Tetragonal Au2ZnGeSe4 from first principles

Au2ZnGeSe4 was modelled from Ag2ZnGeSe4 (I-4; itself a constructed crystal) by replacing Ag by Au.

Method
We optimised the atoms and lattice with plane-wave r2SCAN in our DFT code, keeping the symmetry. For comparison we relaxed it with the hybrid HSE06 (VASP), PBEsol (our DFT code) and the machine-learned potential PET-OMAD-S+D3(BJ).

Computing times, on virtual CPUs of a shared AMD EPYC server
Method | k-points | One run
r2SCAN (our DFT code) | 6×6×6 | 2 min on 1 CPU
PBEsol (our DFT code) | 6×6×6 | 69 s on 1 CPU
MS0 (VASP) | 6×6×6 | not given
HSE06 (VASP) | 3×3×3 | not given
PET-OMAD-S+D3(BJ) | n/a | under 1 s on 1 CPU
One run is the wall time to compute the 8-atom cell from scratch, at fixed geometry with those k-points, plus any analysis of its bands, orbitals and charges, which differs between methods. Semilocal runs correct the energies, forces and stresses of HSE06 (VASP) for a coarse k-mesh, and a single run's time leaves them out.

A machine-learned potential finds that this structure, once disturbed, distorts and gains at least 44 meV per atom. The HSE06 k-mesh is coarse, which can put its gap about 0.1 eV off.

Structure
The crystal is tetragonal (I-4). Its primitive cell in fractional coordinates:
a, b, c = 7.004, 7.004, 7.004 Å; α, β, γ = 130.17°, 130.17°, 73.14°
Zn 0.5 0.5 0
Ge 0.75 0.25 0.5
Se 0.4001 0.8815 0.0293
Se 0.1185 0.1479 0.5187
Se 0.8521 0.3708 0.9707
Se 0.6292 0.5999 0.4813
Au 0 0 0
Au 0.25 0.75 0.5

Zn has 4 Se at 2.46 Å; Ge has 4 Se at 2.41 Å; Au has 4 Se at 2.59 to 2.61 Å.

Stability
At 0 K, r2SCAN finds it unstable, with imaginary vibration at the zone centre (down to 27i cm⁻¹).

Properties
Property | r2SCAN | HSE06 | PBEsol | PET-OMAD-S+D3(BJ)
Band gap (eV) | 0.00 | 0.22 | 0.00 | n/a
Formation energy (eV/atom) | −0.248 | −0.290 | −0.177 | −0.097
Volume per atom (Å³) | 24.48 | 24.54 | 24.04 | 23.28

It has no band gap in r2SCAN.